Relaxed structures from a DFT study of Ru substituting for Al at the (112)[1-10] symmetric tilt grain boundary in θ-CuAl2

They can include metastable forms and reference structures, such as a clean host or a free molecule. Learned potentials proposed many of the starting structures, and made any amorphous part.

A periodic cell (91 Al, 46 Cu and 1 Ru atoms), relaxed in r2SCAN with the first 26 atoms held:
138
Lattice="8.4873 4.8752 0 0 9.7504 0 0 0 24.1337" pbc="T T T"
Cu 2.206 10.492 0.028
Al 5.259 6.214 0.235
Cu 5.397 8.657 0.212
Al 5.373 11.349 0.301
Al 1.018 3.475 0.866
Al 1.043 8.431 1.056
Cu 7.33 7.245 1.544
Cu 3.241 7.186 1.645
Cu 7.439 12.091 1.563
Cu 3.236 2.311 1.651
Al 3.938 4.649 1.85
Al 6.684 4.675 1.794
Al 3.839 9.618 1.832
Al 6.823 9.653 1.849
Cu 1.075 7.252 22.241
Cu 5.279 7.357 22.188
Al 4.603 9.841 22.171
Cu 5.276 12.266 22.185
Cu 1.073 2.346 22.286
Al 7.438 8.477 22.813
Al 7.352 13.242 23.09
Al 3.236 3.047 23.456
Al 3.141 7.976 23.458
Al 8.261 5.855 23.911
Al 8.46 10.733 23.936
Cu 2.489 5.522 24.067
Al 1.087 1.116 2.409
Al 1.129 5.886 2.396
Al 5.324 7.283 3.086
Al 5.35 12.129 3.079
Cu 7.451 6.039 3.737
Al 2.431 3.531 3.835
Cu 3.225 5.998 3.818
Al 2.438 8.404 3.821
Al 8.256 8.423 3.787
Cu 3.23 10.899 3.818
Cu 7.502 10.925 3.807
Al 8.26 13.325 3.77
Al 5.375 9.604 4.43
Al 5.344 4.734 4.468
Al 1.105 1.231 5.205
Al 1.132 6.094 5.24
Cu 7.473 4.829 5.83
Al 4.026 2.392 5.888
Cu 3.226 4.784 5.923
Al 3.984 7.231 5.893
Al 6.71 7.287 5.864
Cu 3.262 9.681 5.858
Cu 7.516 9.698 5.886
Al 6.739 12.164 5.896
Al 1.143 3.549 6.599
Al 1.109 8.467 6.57
Al 5.42 9.795 7.194
Al 5.362 4.853 7.287
Al 8.261 6.1 7.824
Cu 3.208 8.47 7.947
Al 2.565 10.924 7.898
Al 8.317 11.056 7.906
Al 2.503 6.061 8.004
Cu 7.541 8.51 8.012
Cu 7.522 13.451 8.013
Cu 3.251 3.618 8.1
Al 5.383 7.181 8.57
Al 5.436 12.128 8.698
Al 1.143 2.967 9.397
Al 1.168 9.052 9.525
Al 4.475 9.587 9.661
Cu 3.395 2.157 10.144
Al 7.043 5.04 10.067
Cu 3.168 7.358 10.134
Al 7.263 9.888 10.061
Cu 7.46 12.316 10.224
Cu 7.304 7.426 10.286
Al 3.201 4.804 10.412
Al 1.034 6.401 11.212
Al 5.204 6.531 11.339
Ru 1.001 1.244 11.441
Cu 5.301 3.849 11.421
Al 5.392 11.163 11.504
Al 2.869 9.304 11.717
Al 0.398 3.781 11.851
Al 8.401 13.68 12.055
Cu 6.351 8.911 12.16
Al 3.045 2.65 12.47
Cu 3.106 6.796 12.584
Al 7.458 6.272 12.991
Al 7.415 10.995 13.287
Al 4.593 4.951 13.662
Cu 5.295 7.334 13.722
Cu 0.98 7.385 13.718
Cu 5.242 12.276 13.713
Al 4.514 9.816 13.836
Cu 1.03 2.586 13.852
Al 1.813 5.021 13.866
Al 1.712 9.982 13.887
Al 7.348 8.612 14.546
Al 7.331 13.618 14.512
Al 3.123 7.362 15.106
Al 3.154 2.489 15.25
Cu 0.995 8.606 15.847
Al 0.189 1.321 15.921
Cu 1.01 3.747 15.915
Cu 5.226 3.753 15.854
Al 0.225 6.186 15.87
Al 5.974 6.173 15.856
Cu 5.217 8.579 15.883
Al 5.983 11.057 15.859
Al 3.124 5.055 16.541
Al 3.117 9.849 16.529
Al 7.346 8.541 17.315
Al 7.359 13.414 17.288
Al 1.766 7.357 17.941
Cu 1.008 9.787 17.94
Al 1.781 2.476 17.964
Cu 0.994 4.931 17.959
Cu 5.239 4.922 17.968
Al 4.467 7.363 17.973
Cu 5.239 9.807 17.971
Al 4.488 12.244 17.951
Al 7.368 6.178 18.59
Al 7.368 11.067 18.597
Al 3.126 4.855 19.373
Al 3.125 9.722 19.363
Cu 0.997 1.238 20.026
Al 0.191 3.615 20.004
Al 6.033 3.674 20.044
Cu 0.992 6.117 20.03
Al 0.212 8.498 20.009
Cu 5.255 6.138 20.053
Al 6.013 8.559 20.062
Cu 5.252 11.007 20.065
Al 3.126 2.501 20.695
Al 3.131 7.383 20.693
Al 7.375 5.936 21.385
Al 7.387 10.93 21.407
Al 1.717 4.749 21.917
Al 1.762 9.658 21.923
Al 4.538 4.926 22.08

A periodic cell (91 Al, 46 Cu and 1 Ru atoms), relaxed in r2SCAN with the first 26 atoms held:
138
Lattice="8.4873 4.8752 0 0 9.7504 0 0 0 24.1337" pbc="T T T"
Cu 2.206 10.492 0.028
Al 5.259 6.214 0.235
Cu 5.397 8.657 0.212
Al 5.373 11.349 0.301
Al 1.018 3.475 0.866
Al 1.043 8.431 1.056
Cu 7.33 7.245 1.544
Cu 3.241 7.186 1.645
Cu 7.439 12.091 1.563
Cu 3.236 2.311 1.651
Al 3.938 4.649 1.85
Al 6.684 4.675 1.794
Al 3.839 9.618 1.832
Al 6.823 9.653 1.849
Cu 1.075 7.252 22.241
Cu 5.279 7.357 22.188
Al 4.603 9.841 22.171
Cu 5.276 12.266 22.185
Cu 1.073 2.346 22.286
Al 7.438 8.477 22.813
Al 7.352 13.242 23.09
Al 3.236 3.047 23.456
Al 3.141 7.976 23.458
Al 8.261 5.855 23.911
Al 8.46 10.733 23.936
Cu 2.489 5.522 24.067
Al 1.083 1.112 2.407
Al 1.127 5.887 2.391
Al 5.325 7.299 3.094
Al 5.347 12.131 3.078
Al 2.419 3.544 3.82
Cu 3.225 6.018 3.796
Cu 7.451 6.038 3.751
Al 2.44 8.417 3.835
Al 8.246 8.428 3.791
Cu 3.221 10.904 3.828
Cu 7.493 10.935 3.803
Al 8.257 13.331 3.778
Al 5.354 4.744 4.462
Al 5.358 9.622 4.471
Al 1.096 1.23 5.225
Al 1.117 6.12 5.229
Al 4.01 2.402 5.875
Cu 3.228 4.847 5.877
Cu 7.484 4.842 5.859
Al 3.989 7.279 5.885
Al 6.706 7.281 5.868
Cu 3.233 9.717 5.898
Cu 7.485 9.717 5.872
Al 6.729 12.16 5.893
Al 1.105 3.587 6.537
Al 1.116 8.465 6.575
Al 5.38 4.916 7.287
Al 5.357 9.795 7.3
Cu 3.236 3.667 7.927
Al 2.457 6.109 7.977
Al 8.243 6.091 7.986
Cu 3.242 8.548 7.993
Cu 7.486 8.526 7.962
Al 2.454 10.982 7.962
Al 8.256 10.992 7.996
Cu 7.492 13.409 7.977
Al 5.365 7.259 8.552
Al 5.395 12.173 8.578
Al 1.123 3.809 9.362
Al 1.102 8.631 9.392
Al 6.645 9.843 9.901
Cu 3.255 2.528 9.991
Al 4.074 4.974 9.965
Al 6.82 4.913 10.107
Cu 3.195 7.321 10.079
Cu 7.519 7.303 10.098
Al 3.913 9.847 10.113
Cu 7.528 12.206 10.168
Al 1.171 1.257 10.779
Al 1.151 6.177 10.912
Al 5.346 7.284 11.249
Al 5.315 12.224 11.317
Al 8.291 8.789 11.837
Al 2.765 3.697 12.063
Cu 5.623 9.669 12.17
Al 3.036 8.51 12.262
Cu 7.366 13.588 12.291
Cu 3.262 6.103 12.39
Ru 3.166 11.021 12.375
Al 7.37 6.286 12.786
Al 7.521 11.163 12.778
Al 5.084 4.863 13.459
Cu 1.047 7.464 13.548
Cu 0.95 2.606 13.564
Al 1.231 9.908 13.578
Cu 5.203 7.441 13.657
Cu 5.362 12.13 13.721
Al 1.463 5.09 13.817
Al 4.278 9.881 14.227
Al 7.266 8.769 14.438
Al 7.388 13.463 14.661
Al 3.084 2.457 14.928
Al 3.102 7.288 15.086
Al 0.203 1.316 15.847
Cu 0.988 3.709 15.802
Cu 5.171 3.716 15.803
Al 5.987 6.147 15.818
Cu 1.058 8.626 15.812
Al 0.223 6.229 15.88
Cu 5.237 8.534 15.928
Al 6.047 11.068 15.967
Al 3.112 4.986 16.467
Al 3.104 9.958 16.625
Al 7.373 8.523 17.27
Al 7.357 13.402 17.343
Al 1.753 2.471 17.919
Cu 1.013 4.903 17.902
Cu 5.236 4.901 17.938
Al 1.769 7.352 17.918
Cu 0.99 9.778 17.941
Al 4.483 7.335 17.974
Cu 5.242 9.787 18.004
Al 4.471 12.235 17.97
Al 7.366 6.178 18.577
Al 7.372 11.033 18.598
Al 3.127 4.843 19.34
Al 3.123 9.72 19.389
Cu 0.999 1.235 20.022
Al 0.199 3.608 19.98
Al 6.031 3.666 20.041
Cu 1.003 6.096 20.003
Cu 5.252 6.126 20.045
Al 0.212 8.486 20.008
Al 6.027 8.547 20.066
Cu 5.255 11.001 20.085
Al 3.126 2.495 20.694
Al 3.129 7.372 20.688
Al 7.378 5.945 21.374
Al 7.396 10.935 21.397
Al 1.717 4.745 21.91
Al 1.744 9.654 21.93
Al 4.547 4.923 22.076

A periodic cell (92 Al and 46 Cu atoms), relaxed in r2SCAN with the first 26 atoms held:
138
Lattice="8.4873 4.8752 0 0 9.7504 0 0 0 24.1337" pbc="T T T"
Cu 2.206 10.492 0.028
Al 5.259 6.214 0.235
Cu 5.397 8.657 0.212
Al 5.373 11.349 0.301
Al 1.018 3.475 0.866
Al 1.043 8.431 1.056
Cu 7.33 7.245 1.544
Cu 3.241 7.186 1.645
Cu 7.439 12.091 1.563
Cu 3.236 2.311 1.651
Al 3.938 4.649 1.85
Al 6.684 4.675 1.794
Al 3.839 9.618 1.832
Al 6.823 9.653 1.849
Cu 1.075 7.252 22.241
Cu 5.279 7.357 22.188
Al 4.603 9.841 22.171
Cu 5.276 12.266 22.185
Cu 1.073 2.346 22.286
Al 7.438 8.477 22.813
Al 7.352 13.242 23.09
Al 3.236 3.047 23.456
Al 3.141 7.976 23.458
Al 8.261 5.855 23.911
Al 8.46 10.733 23.936
Cu 2.489 5.522 24.067
Al 1.084 1.107 2.409
Al 1.127 5.883 2.394
Al 5.323 7.309 3.089
Al 5.345 12.139 3.078
Cu 7.448 6.051 3.747
Al 2.419 3.551 3.82
Cu 3.227 6.024 3.802
Al 2.43 8.427 3.828
Al 8.25 8.441 3.789
Cu 3.221 10.911 3.833
Cu 7.488 10.944 3.802
Al 8.251 13.343 3.775
Al 5.349 4.747 4.456
Al 5.348 9.625 4.47
Al 1.088 1.248 5.219
Al 1.115 6.13 5.227
Al 4.001 2.415 5.895
Cu 3.229 4.848 5.885
Cu 7.476 4.865 5.858
Al 3.992 7.29 5.885
Al 6.705 7.305 5.859
Cu 3.216 9.735 5.907
Cu 7.478 9.748 5.874
Al 6.713 12.187 5.885
Al 1.105 3.593 6.532
Al 1.104 8.478 6.563
Al 5.37 4.934 7.284
Al 5.349 9.847 7.297
Cu 7.47 8.573 7.946
Cu 3.225 3.677 7.971
Al 2.445 6.127 7.961
Al 8.248 6.138 7.95
Cu 3.227 8.556 7.985
Al 2.442 11.005 8
Al 8.254 11.036 7.971
Cu 7.489 13.445 7.975
Al 5.364 7.299 8.552
Al 5.379 12.195 8.642
Al 1.08 3.826 9.336
Al 1.108 8.674 9.398
Al 4.131 5.027 9.915
Al 6.678 9.885 9.935
Al 4.01 9.825 10.02
Cu 3.262 2.491 10.1
Al 6.882 4.989 10.084
Cu 3.224 7.342 10.074
Cu 7.481 7.381 10.062
Cu 7.492 12.243 10.144
Al 1.03 1.298 10.81
Al 1.111 6.253 10.899
Al 5.392 7.322 11.29
Al 5.422 3.125 11.393
Al 2.346 3.956 11.764
Cu 0.051 8.901 11.849
Al 8.123 8.76 11.967
Al 2.959 8.558 12.2
Cu 5.586 9.715 12.208
Cu 3.266 6.164 12.34
Al 3.329 11.277 12.361
Al 7.462 11.329 12.606
Al 7.401 6.152 12.959
Cu 1.077 2.62 13.545
Al 4.848 4.83 13.607
Cu 1.1 7.356 13.562
Cu 5.21 7.443 13.672
Cu 5.303 12.046 13.683
Al 1.408 9.914 13.771
Al 1.879 5.052 14.054
Al 4.263 9.805 14.27
Al 7.398 13.464 14.375
Al 7.321 8.746 14.531
Al 3.133 2.429 15.165
Al 3.122 7.307 15.162
Cu 1.01 3.674 15.842
Cu 5.254 3.676 15.786
Al 6.029 6.12 15.804
Al 0.223 6.182 15.85
Cu 0.997 8.576 15.811
Al 0.192 1.315 15.868
Cu 5.271 8.487 15.952
Al 6.075 11.024 15.956
Al 3.16 4.977 16.538
Al 3.095 9.844 16.64
Al 7.373 13.38 17.242
Al 7.391 8.498 17.331
Al 1.778 2.451 17.94
Cu 1.027 4.893 17.926
Cu 5.264 4.881 17.926
Al 1.759 7.332 17.92
Cu 0.99 9.759 17.932
Al 4.473 7.317 17.992
Cu 5.246 9.77 18.004
Al 4.493 12.216 17.953
Al 7.375 6.15 18.587
Al 7.38 11.033 18.596
Al 3.143 4.83 19.361
Al 3.129 9.702 19.403
Cu 1.008 1.218 20.019
Al 0.21 3.596 19.994
Al 6.037 3.657 20.033
Cu 1.002 6.095 20.012
Cu 5.264 6.115 20.041
Al 0.216 8.48 20.002
Al 6.034 8.54 20.075
Cu 5.258 10.997 20.079
Al 3.129 2.487 20.695
Al 3.136 7.359 20.691
Al 7.382 5.939 21.375
Al 7.394 10.93 21.398
Al 1.722 4.743 21.914
Al 1.742 9.649 21.935
Al 4.551 4.92 22.075

A periodic cell (91 Al, 46 Cu and 1 Ru atoms), relaxed in r2SCAN with the first 26 atoms held:
138
Lattice="8.4873 4.8752 0 0 9.7504 0 0 0 24.1337" pbc="T T T"
Cu 2.206 10.492 0.028
Al 5.259 6.214 0.235
Cu 5.397 8.657 0.212
Al 5.373 11.349 0.301
Al 1.018 3.475 0.866
Al 1.043 8.431 1.056
Cu 7.33 7.245 1.544
Cu 3.241 7.186 1.645
Cu 7.439 12.091 1.563
Cu 3.236 2.311 1.651
Al 3.938 4.649 1.85
Al 6.684 4.675 1.794
Al 3.839 9.618 1.832
Al 6.823 9.653 1.849
Cu 1.075 7.252 22.241
Cu 5.279 7.357 22.188
Al 4.603 9.841 22.171
Cu 5.276 12.266 22.185
Cu 1.073 2.346 22.286
Al 7.438 8.477 22.813
Al 7.352 13.242 23.09
Al 3.236 3.047 23.456
Al 3.141 7.976 23.458
Al 8.261 5.855 23.911
Al 8.46 10.733 23.936
Cu 2.489 5.522 24.067
Al 1.08 1.118 2.407
Al 1.127 5.889 2.398
Al 5.32 7.318 3.085
Al 5.345 12.146 3.074
Cu 7.44 6.066 3.737
Al 2.413 3.56 3.827
Cu 3.225 6.029 3.805
Al 2.438 8.431 3.821
Al 8.246 8.449 3.793
Cu 3.219 10.925 3.821
Cu 7.487 10.951 3.789
Al 8.253 13.351 3.764
Al 5.339 4.762 4.459
Al 5.348 9.642 4.463
Al 1.088 1.273 5.213
Al 1.107 6.134 5.225
Cu 7.464 4.883 5.832
Al 3.984 2.424 5.9
Cu 3.213 4.854 5.892
Al 3.982 7.301 5.898
Al 6.7 7.313 5.863
Cu 3.227 9.739 5.882
Cu 7.466 9.759 5.863
Al 6.701 12.205 5.861
Al 1.097 8.505 6.468
Al 1.098 3.614 6.558
Al 5.339 4.984 7.282
Al 5.349 9.862 7.289
Al 8.236 6.162 7.927
Cu 7.477 8.559 7.938
Al 8.267 11.067 7.902
Cu 3.224 3.687 7.989
Al 2.453 6.14 7.953
Cu 3.267 8.572 8.002
Al 2.456 11.009 7.963
Cu 7.414 13.492 7.961
Al 5.321 7.319 8.611
Al 5.363 12.216 8.629
Al 1.094 8.476 9.127
Al 1.076 3.801 9.405
Al 6.795 9.88 9.85
Cu 3.231 2.448 10.105
Al 3.738 4.839 10.107
Cu 7.404 7.389 10.116
Cu 7.465 12.211 10.126
Cu 3.147 7.252 10.167
Al 7.392 4.91 10.271
Al 3.345 9.747 10.281
Al 1.165 1.508 11.101
Al 1 6.212 11.168
Al 5.426 6.519 11.324
Al 5.289 11.535 11.361
Ru 1.047 8.817 11.499
Cu 5.638 9.014 11.781
Al 8.262 8.699 11.964
Cu 7.018 13.254 12.33
Al 3.148 3.223 12.416
Cu 3.268 5.779 12.4
Al 3.265 8.202 12.462
Al 7.633 5.879 12.997
Al 7.35 10.894 13.267
Cu 1.04 2.478 13.636
Al 5.12 4.824 13.65
Cu 1.049 7.279 13.667
Cu 5.268 7.293 13.685
Cu 5.247 12.176 13.742
Al 1.745 9.837 13.786
Al 1.542 4.897 13.851
Al 4.549 9.852 13.971
Al 7.362 8.454 14.561
Al 7.43 13.404 14.688
Al 3.134 2.369 15.157
Al 3.16 7.212 15.179
Al 0.26 1.202 15.834
Cu 1.028 3.618 15.88
Cu 5.236 3.654 15.906
Al 0.252 6.113 15.881
Al 6.031 6.093 15.898
Cu 1.071 8.501 15.863
Cu 5.265 8.486 15.908
Al 6.05 10.984 15.93
Al 3.146 9.779 16.535
Al 3.138 4.915 16.553
Al 7.377 8.464 17.331
Al 7.381 13.343 17.379
Al 1.785 2.399 17.945
Cu 1.016 4.844 17.947
Cu 1.019 9.724 17.943
Cu 5.253 4.862 17.995
Al 1.791 7.286 17.957
Al 4.502 7.299 17.979
Cu 5.258 9.747 17.993
Al 4.489 12.183 17.986
Al 7.384 6.126 18.602
Al 7.385 10.984 18.618
Al 3.139 4.822 19.381
Al 3.137 9.692 19.368
Cu 1.011 1.198 20.024
Al 0.216 3.571 20.011
Cu 1.003 6.074 20.021
Al 0.222 8.46 20.02
Al 6.044 3.646 20.066
Cu 5.269 6.114 20.066
Al 6.041 8.528 20.074
Cu 5.262 10.975 20.082
Al 3.13 2.471 20.695
Al 3.134 7.353 20.691
Al 7.387 5.945 21.385
Al 7.395 10.927 21.409
Al 1.729 4.741 21.919
Al 1.751 9.647 21.935
Al 4.545 4.923 22.089

A periodic cell (91 Al, 46 Cu and 1 Ru atoms), relaxed in r2SCAN with the first 26 atoms held:
138
Lattice="8.4873 4.8752 0 0 9.7504 0 0 0 24.1337" pbc="T T T"
Cu 2.206 10.492 0.028
Al 5.259 6.214 0.235
Cu 5.397 8.657 0.212
Al 5.373 11.349 0.301
Al 1.018 3.475 0.866
Al 1.043 8.431 1.056
Cu 7.33 7.245 1.544
Cu 3.241 7.186 1.645
Cu 7.439 12.091 1.563
Cu 3.236 2.311 1.651
Al 3.938 4.649 1.85
Al 6.684 4.675 1.794
Al 3.839 9.618 1.832
Al 6.823 9.653 1.849
Cu 1.075 7.252 22.241
Cu 5.279 7.357 22.188
Al 4.603 9.841 22.171
Cu 5.276 12.266 22.185
Cu 1.073 2.346 22.286
Al 7.438 8.477 22.813
Al 7.352 13.242 23.09
Al 3.236 3.047 23.456
Al 3.141 7.976 23.458
Al 8.261 5.855 23.911
Al 8.46 10.733 23.936
Cu 2.489 5.522 24.067
Al 1.088 1.111 2.407
Al 1.131 5.883 2.394
Al 5.325 7.295 3.097
Al 5.346 12.126 3.082
Cu 7.456 6.04 3.741
Al 2.424 3.538 3.826
Cu 3.23 6.01 3.808
Al 2.445 8.413 3.839
Al 8.253 8.427 3.788
Cu 3.223 10.899 3.837
Cu 7.493 10.928 3.804
Al 8.26 13.326 3.767
Al 5.353 4.738 4.457
Al 5.356 9.614 4.476
Al 1.102 1.227 5.223
Al 1.118 6.104 5.228
Cu 7.489 4.835 5.833
Al 4.008 2.397 5.897
Cu 3.227 4.831 5.897
Al 3.992 7.27 5.9
Al 6.708 7.27 5.861
Cu 3.244 9.713 5.915
Cu 7.477 9.713 5.875
Al 6.71 12.156 5.882
Al 1.1 3.577 6.552
Al 1.136 8.459 6.554
Al 5.372 4.889 7.269
Al 5.358 9.828 7.329
Al 8.283 6.096 7.932
Cu 7.518 13.398 7.927
Cu 3.218 3.644 7.959
Al 2.451 6.11 7.983
Cu 3.254 8.546 8.018
Cu 7.471 8.509 7.956
Al 2.489 10.979 8.003
Al 8.263 10.981 7.958
Al 5.361 7.248 8.574
Al 5.38 12.207 8.723
Al 1.099 3.775 9.383
Al 1.128 8.669 9.378
Al 6.671 4.942 9.877
Al 6.68 9.853 9.886
Al 3.962 4.943 9.999
Cu 3.245 2.529 10.079
Cu 3.227 7.301 10.091
Cu 7.531 7.258 10.081
Al 3.978 9.875 10.126
Cu 7.527 12.21 10.093
Al 1.141 6.156 10.882
Al 1.176 1.3 10.952
Cu 5.473 3.253 11.328
Al 5.391 7.098 11.301
Al 8.296 13.697 11.844
Al 8.239 8.761 11.859
Cu 5.689 9.519 12.12
Al 3.053 3.658 12.249
Al 3.056 8.519 12.227
Cu 3.221 6.136 12.431
Ru 3.264 10.982 12.387
Al 7.359 11.27 12.592
Al 7.444 6.257 13.076
Al 5.093 4.936 13.509
Cu 1.03 7.468 13.535
Cu 1.034 2.63 13.558
Al 1.406 5.087 13.734
Cu 5.238 7.453 13.689
Cu 5.293 12.2 13.666
Al 1.508 9.959 13.781
Al 4.408 9.879 14.193
Al 7.272 8.854 14.467
Al 7.383 13.459 14.487
Al 3.12 2.45 15.003
Al 3.101 7.311 15.062
Cu 1.006 3.742 15.794
Cu 5.203 3.743 15.79
Al 6.015 6.176 15.842
Cu 1.014 8.616 15.81
Al 0.203 1.35 15.855
Al 0.235 6.226 15.861
Cu 5.241 8.547 15.952
Al 6.057 11.105 15.951
Al 3.123 5.021 16.462
Al 3.105 9.925 16.595
Al 7.387 8.536 17.284
Al 7.36 13.426 17.273
Al 1.766 2.483 17.914
Cu 1.018 4.918 17.906
Cu 5.244 4.914 17.93
Al 1.767 7.361 17.913
Cu 0.992 9.79 17.926
Al 4.478 7.353 17.99
Cu 5.251 9.809 18.004
Al 4.48 12.248 17.953
Al 7.37 6.189 18.581
Al 7.377 11.063 18.589
Al 3.131 4.849 19.334
Al 3.124 9.729 19.374
Cu 1.003 1.239 20.017
Al 0.204 3.615 19.978
Al 6.036 3.672 20.032
Cu 1.005 6.107 20.004
Cu 5.256 6.132 20.044
Al 0.215 8.495 19.996
Al 6.028 8.555 20.069
Cu 5.256 11.011 20.082
Al 3.127 2.503 20.692
Al 3.133 7.381 20.684
Al 7.379 5.939 21.373
Al 7.398 10.935 21.395
Al 1.721 4.748 21.908
Al 1.748 9.656 21.926
Al 4.55 4.925 22.075

A slab (91 Al, 46 Cu and 1 Ru atoms), relaxed in r2SCAN with the first 26 atoms held:
138
Lattice="8.4873 4.8752 0 0 9.7504 0 0 0 36.73" pbc="T T F"
Al 4.653 9.861 16.33
Cu 5.326 12.283 16.344
Cu 1.134 2.365 16.442
Cu 1.128 7.278 16.404
Cu 5.34 7.372 16.353
Al 7.498 8.501 16.944
Al 7.402 13.268 17.236
Al 3.289 3.054 17.622
Al 3.202 7.982 17.62
Al 0.022 5.878 18.091
Al 8.321 5.877 18.073
Cu 2.542 5.522 18.235
Cu 2.274 10.495 18.33
Al 5.314 6.227 18.544
Cu 5.461 8.673 18.502
Al 5.428 11.358 18.605
Al 1.071 3.484 19.176
Al 1.094 8.432 19.334
Cu 7.394 7.242 19.864
Cu 7.496 12.094 19.878
Cu 3.29 2.313 19.969
Cu 3.291 7.186 19.957
Al 6.75 4.679 20.083
Al 3.899 9.619 20.14
Al 6.899 9.654 20.135
Al 3.986 4.658 20.159
Al 3.206 8.314 6.543
Al 3.199 3.482 6.976
Cu 3.198 6.043 7.183
Al 7.555 6.23 7.543
Al 7.322 11.102 7.538
Al 1.126 4.962 7.657
Al 5.258 4.968 7.692
Cu 1.132 7.436 7.792
Cu 5.269 7.443 7.805
Cu 1.137 2.538 7.918
Cu 5.263 12.294 7.93
Al 1.75 9.945 7.955
Al 4.639 9.949 7.979
Al 7.39 8.648 8.604
Al 7.49 13.518 8.596
Al 3.203 7.397 9.35
Al 3.204 2.399 9.468
Cu 1.094 3.789 10.003
Cu 5.312 3.795 10.025
Al 0.333 6.221 10.021
Al 6.065 6.238 10.044
Cu 1.067 8.615 10.01
Cu 5.326 8.626 10.042
Al 0.315 1.348 10.062
Al 6.084 11.108 10.081
Al 3.201 5.056 10.678
Al 3.195 9.833 10.711
Al 7.44 8.579 11.436
Al 7.437 13.452 11.436
Al 1.839 2.514 12.095
Cu 1.076 4.946 12.1
Cu 5.317 4.962 12.13
Al 1.842 7.39 12.087
Al 4.545 7.405 12.114
Cu 1.065 9.821 12.105
Cu 5.322 9.841 12.147
Al 4.558 12.284 12.12
Al 7.44 6.227 12.747
Al 7.441 11.098 12.754
Al 3.197 4.882 13.523
Al 3.191 9.728 13.519
Al 0.26 3.646 14.149
Cu 1.067 1.268 14.181
Al 6.099 3.705 14.21
Cu 1.061 6.145 14.172
Cu 5.326 6.172 14.212
Al 0.273 8.526 14.163
Al 6.089 8.586 14.227
Cu 5.316 11.037 14.23
Al 3.188 2.526 14.852
Al 3.193 7.405 14.862
Al 7.443 5.95 15.542
Al 7.454 10.95 15.558
Al 1.779 4.775 16.07
Al 1.815 9.68 16.085
Al 4.598 4.947 16.24
Al 1.146 1.103 20.709
Al 1.18 5.888 20.699
Al 5.37 7.305 21.389
Al 5.404 12.124 21.382
Cu 7.497 6.06 22.022
Al 8.322 13.328 22.047
Al 2.466 3.538 22.141
Cu 3.266 6.016 22.129
Al 2.507 8.42 22.137
Al 8.293 8.434 22.121
Cu 3.286 10.897 22.147
Cu 7.553 10.917 22.113
Al 5.372 4.752 22.73
Al 5.425 9.621 22.803
Al 1.154 1.239 23.52
Al 1.154 6.079 23.561
Cu 7.517 4.863 24.06
Al 6.726 12.133 24.128
Al 4.018 2.393 24.23
Cu 3.227 4.808 24.222
Al 4.02 7.26 24.232
Al 6.74 7.277 24.183
Cu 3.307 9.709 24.228
Cu 7.541 9.694 24.226
Al 1.175 8.465 24.74
Al 1.139 3.537 24.912
Al 5.359 4.919 25.483
Al 5.437 9.78 25.652
Cu 7.509 13.372 26.077
Al 8.363 6.099 26.173
Cu 3.256 3.612 26.337
Al 2.567 6.113 26.319
Cu 3.345 8.512 26.349
Al 8.149 10.989 26.334
Cu 7.494 8.478 26.354
Al 2.569 10.927 26.359
Al 5.405 12.221 26.901
Al 5.388 7.219 26.954
Al 1.084 8.442 27.406
Al 1.138 3.535 27.788
Al 6.63 4.916 27.856
Ru 1.138 6.043 28.354
Cu 3.305 2.34 28.514
Cu 7.433 7.189 28.526
Cu 7.4 12.347 28.592
Cu 3.414 7.268 28.687
Al 3.289 9.637 28.722
Al 0.972 1.035 28.889
Al 3.249 4.808 28.85
Al 7.566 9.713 28.867
Cu 5.455 8.585 29.224
Al 5.373 11.067 29.447
Cu 5.304 3.708 29.512
Al 5.407 6.207 29.827
Al 1.198 8.031 29.967
Al 7.482 4.591 30.383
